Relaxed structures: Hg0.5Zn0.5Se/Zn0.5Cd0.5Se on InP(001)

Each layer is strained to the substrate's lattice, and an alloy is one quasirandom cell.

A superlattice of the two layers (Cd12Hg12Se48Zn24), relaxed in r2SCAN:
96
Lattice="8.3226 0 0 0 8.3226 0 0 0 35.3272" pbc="T T T"
Zn 4.166 4.167 0.61
Hg 8.279 0.01 0.732
Zn 8.308 4.157 0.661
Zn 4.157 8.32 0.663
Se 2.091 4.138 1.937
Se 6.223 4.279 1.999
Se 2.213 0.02 2.117
Se 6.072 8.215 2.19
Hg 6.199 2.155 3.594
Hg 2.146 6.184 3.645
Zn 6.207 6.191 3.573
Hg 2.153 2.15 3.678
Se 8.189 6.219 5.004
Se 8.313 2.074 5.187
Se 4.325 6.078 5.16
Se 4.194 2.194 5.35
Zn 4.204 4.194 6.732
Hg 4.214 8.236 6.701
Hg 8.25 8.245 6.724
Hg 8.248 4.204 6.76
Se 2.205 4.31 8.133
Se 6.09 4.164 8.298
Se 2.08 8.198 8.284
Se 6.232 -0.001 8.444
Hg 2.157 2.141 9.677
Zn 6.202 2.125 9.699
Zn 2.137 6.206 9.682
Zn 6.199 6.203 9.691
Se 0.005 6.077 10.923
Se 8.209 2.222 11.076
Se 4.169 6.227 11.101
Se 4.308 2.092 11.255
Hg 8.261 8.258 12.422
Zn 4.204 4.208 12.541
Zn 8.286 4.205 12.498
Zn 4.2 8.272 12.499
Se 2.063 4.203 13.775
Se 2.176 8.3 13.833
Se 6.272 4.325 13.935
Se 6.131 8.184 14.004
Hg 2.075 2.111 15.379
Hg 6.265 2.115 15.398
Hg 2.067 6.239 15.506
Zn 6.262 6.243 15.492
Se 4.289 6.217 16.947
Se 4.149 2.105 17.004
Se 8.203 6.354 17.012
Se 0.025 1.982 17.057
Zn 0.001 0.012 18.497
Cd 8.321 4.173 18.508
Cd 4.143 8.312 18.543
Cd 4.144 4.173 18.596
Se 6.365 0.1 19.969
Se 1.945 8.294 20.02
Se 6.257 4.07 20.133
Se 2.049 4.181 20.175
Zn 2.034 2.037 21.418
Zn 6.283 2.038 21.468
Zn 2.03 6.28 21.472
Cd 6.293 6.299 21.523
Se 4.144 1.954 22.72
Se 0.013 2.073 22.855
Se 4.03 6.352 22.874
Se 0.135 6.24 23.015
Zn 0.036 0.043 24.265
Zn 4.114 0.041 24.252
Zn 0.037 4.109 24.275
Cd 4.107 4.104 24.261
Se 6.239 0.007 25.519
Se 2.075 0.125 25.654
Se 6.352 4.162 25.657
Se 1.954 4.047 25.796
Zn 2.043 2.037 27.188
Cd 6.309 2.033 27.204
Cd 2.028 6.298 27.184
Cd 6.305 6.3 27.197
Se 4.052 2.053 28.564
Se 0.139 1.939 28.738
Se 4.162 6.261 28.711
Se 0.01 6.369 28.887
Cd 0.062 4.106 30.248
Cd 4.099 4.105 30.193
Zn 0.054 0.043 30.31
Cd 4.103 0.05 30.274
Se 6.339 0.144 31.683
Se 6.218 4.021 31.727
Se 1.986 0.017 31.858
Se 2.111 4.147 31.904
Cd 6.235 6.255 33.107
Zn 6.227 2.074 33.192
Zn 2.095 6.251 33.194
Zn 2.096 2.075 33.252
Se 8.296 2.185 34.535
Se 4.189 2.057 34.602
Se 0.088 6.137 34.574
Se 4.079 6.266 34.628
